Relaxed crystal structures

Sc2Zr3N4 (P-3m1), relaxed in r2SCAN:
{"group": "P-3m1", "cell": {"a": 3.228, "c": 13.096}, "sites": [["Sc", "2d", "1/3", "2/3", 0.2021], ["Zr", "1a", 0, 0, 0], ["Zr", "2d", "1/3", "2/3", 0.6024], ["N", "2c", 0, 0, 0.2975], ["N", "2d", "1/3", "2/3", 0.9027]]}

Sc2Zr3N4 (C2/m), relaxed in r2SCAN:
{"group": "C2/m", "cell": {"a": 10.246, "b": 4.523, "c": 7.27, "beta": 135.19}, "sites": [["Zr", "2b", 0, 0.5, 0], ["Zr", "4i", 0.8917, 0, 0.5798], ["Sc", "4i", 0.3116, 0, 0.2023], ["N", "4i", 0.2007, 0, 0.8001], ["N", "4i", 0.4025, 0, 0.5993]]}
